Relaxed crystal structures

Y3Ge4 (Cmcm), relaxed in r2SCAN+rVV10:
{"group": "Cmcm", "cell": {"a": 4.059, "b": 10.642, "c": 14.208}, "sites": [["Y", "4c", 0, 0.0451, 0.25], ["Y", "8f", 0, 0.3304, 0.0968], ["Ge", "4a", 0, 0, 0], ["Ge", "4c", 0, 0.7724, 0.25], ["Ge", "8f", 0, 0.3802, 0.6089]]}

YGeS (P4/nmm), relaxed in r2SCAN+rVV10:
{"group": "P4/nmm", "origin": 2, "cell": {"a": 3.76, "c": 8.792}, "sites": [["Ge", "2a", 0.75, 0.25, 0], ["Y", "2c", 0.25, 0.25, 0.2963], ["S", "2c", 0.25, 0.25, 0.6226]]}

YGeCl (P4/nmm), relaxed in r2SCAN+rVV10:
{"group": "P4/nmm", "origin": 2, "cell": {"a": 3.856, "c": 8.512}, "sites": [["Ge", "2a", 0.75, 0.25, 0], ["Y", "2c", 0.25, 0.25, 0.2581], ["Cl", "2c", 0.25, 0.25, 0.6162]]}

Y3Ge4Br (Pmmn), relaxed in r2SCAN+rVV10:
{"group": "Pmmn", "origin": 2, "cell": {"a": 4.073, "b": 3.889, "c": 22.522}, "sites": [["Y", "2a", 0.25, 0.25, 0.9469], ["Y", "2b", 0.25, 0.75, 0.801], ["Y", "2b", 0.25, 0.75, 0.4002], ["Ge", "2a", 0.25, 0.25, 0.0814], ["Ge", "2b", 0.25, 0.75, 0.1556], ["Ge", "2a", 0.25, 0.25, 0.3018], ["Ge", "2a", 0.25, 0.25, 0.6971], ["Br", "2b", 0.25, 0.75, 0.5469]]}

Y2Ge2SCl (P4/nmm), relaxed in r2SCAN+rVV10:
{"group": "P4/nmm", "origin": 2, "cell": {"a": 3.787, "c": 17.336}, "sites": [["Y", "2c", 0.25, 0.25, 0.1024], ["Y", "2c", 0.25, 0.25, 0.62], ["Ge", "4f", 0.75, 0.25, 0.2491], ["S", "2c", 0.25, 0.25, 0.9372], ["Cl", "2c", 0.25, 0.25, 0.443]]}

Y2Ge2SCl (P4/nmm), relaxed in r2SCAN:
{"group": "P4/nmm", "origin": 2, "cell": {"a": 3.8, "c": 17.449}, "sites": [["Y", "2c", 0.25, 0.25, 0.1021], ["Y", "2c", 0.25, 0.25, 0.6212], ["Ge", "4f", 0.75, 0.25, 0.2485], ["S", "2c", 0.25, 0.25, 0.9373], ["Cl", "2c", 0.25, 0.25, 0.4424]]}

Y2Ge3Cl (Cmcm), relaxed in r2SCAN+rVV10:
{"group": "Cmcm", "cell": {"a": 3.894, "b": 33.846, "c": 3.849}, "sites": [["Y", "4c", 0, 0.4461, 0.25], ["Y", "4c", 0, 0.1899, 0.25], ["Ge", "4c", 0, 0.0229, 0.25], ["Ge", "4c", 0, 0.8767, 0.25], ["Ge", "4c", 0, 0.6244, 0.25], ["Cl", "4c", 0, 0.2785, 0.25]]}

Y3Ge5Br (Pmmn), relaxed in r2SCAN+rVV10:
{"group": "Pmmn", "origin": 2, "cell": {"a": 3.942, "b": 3.871, "c": 25.804}, "sites": [["Y", "2a", 0.25, 0.25, 0.9078], ["Y", "2b", 0.25, 0.75, 0.7689], ["Y", "2b", 0.25, 0.75, 0.4088], ["Ge", "2b", 0.25, 0.75, 0.0035], ["Ge", "2a", 0.25, 0.25, 0.1305], ["Ge", "2b", 0.25, 0.75, 0.1912], ["Ge", "2a", 0.25, 0.25, 0.3217], ["Ge", "2a", 0.25, 0.25, 0.6766], ["Br", "2b", 0.25, 0.75, 0.5433]]}

Y3Ge4SiBr (Pmmn), relaxed in r2SCAN+rVV10:
{"group": "Pmmn", "origin": 2, "cell": {"a": 3.924, "b": 3.845, "c": 25.909}, "sites": [["Y", "2a", 0.25, 0.25, 0.9079], ["Y", "2b", 0.25, 0.75, 0.7704], ["Y", "2b", 0.25, 0.75, 0.4072], ["Ge", "2b", 0.25, 0.75, 0.0034], ["Ge", "2a", 0.25, 0.25, 0.1319], ["Si", "2b", 0.25, 0.75, 0.1888], ["Ge", "2a", 0.25, 0.25, 0.3203], ["Ge", "2a", 0.25, 0.25, 0.6779], ["Br", "2b", 0.25, 0.75, 0.5443]]}

Y3Ge5Br (Pmmn), relaxed in PBEsol:
{"group": "Pmmn", "origin": 2, "cell": {"a": 3.936, "b": 3.863, "c": 25.17}, "sites": [["Y", "2a", 0.25, 0.25, 0.9066], ["Y", "2b", 0.25, 0.75, 0.7703], ["Y", "2b", 0.25, 0.75, 0.411], ["Ge", "2b", 0.25, 0.75, 0.0028], ["Ge", "2a", 0.25, 0.25, 0.1283], ["Ge", "2b", 0.25, 0.75, 0.1924], ["Ge", "2a", 0.25, 0.25, 0.322], ["Ge", "2a", 0.25, 0.25, 0.6767], ["Br", "2b", 0.25, 0.75, 0.5426]]}

Y3Ge5Br (I-4m2), relaxed in r2SCAN+rVV10:
{"group": "I-4m2", "cell": {"a": 3.905, "c": 51.619}, "sites": [["Y", "4f", 0, 0.5, 0.046], ["Y", "4e", 0, 0, 0.1155], ["Y", "4e", 0, 0, 0.2958], ["Ge", "2a", 0, 0, 0], ["Ge", "2b", 0, 0, 0.5], ["Ge", "4f", 0, 0.5, 0.9346], ["Ge", "4e", 0, 0, 0.4044], ["Ge", "4f", 0, 0.5, 0.1614], ["Ge", "4f", 0, 0.5, 0.839], ["Br", "4e", 0, 0, 0.2282]]}

Y3Ge5Br (Cmcm), relaxed in r2SCAN+rVV10:
{"group": "Cmcm", "cell": {"a": 3.914, "b": 50.684, "c": 3.959}, "sites": [["Y", "4c", 0, 0.4586, 0.25], ["Y", "4c", 0, 0.8851, 0.25], ["Y", "4c", 0, 0.7044, 0.25], ["Ge", "4c", 0, 0.0151, 0.25], ["Ge", "4c", 0, 0.0658, 0.25], ["Ge", "4c", 0, 0.596, 0.25], ["Ge", "4c", 0, 0.1605, 0.25], ["Ge", "4c", 0, 0.3388, 0.25], ["Br", "4c", 0, 0.7716, 0.25]]}
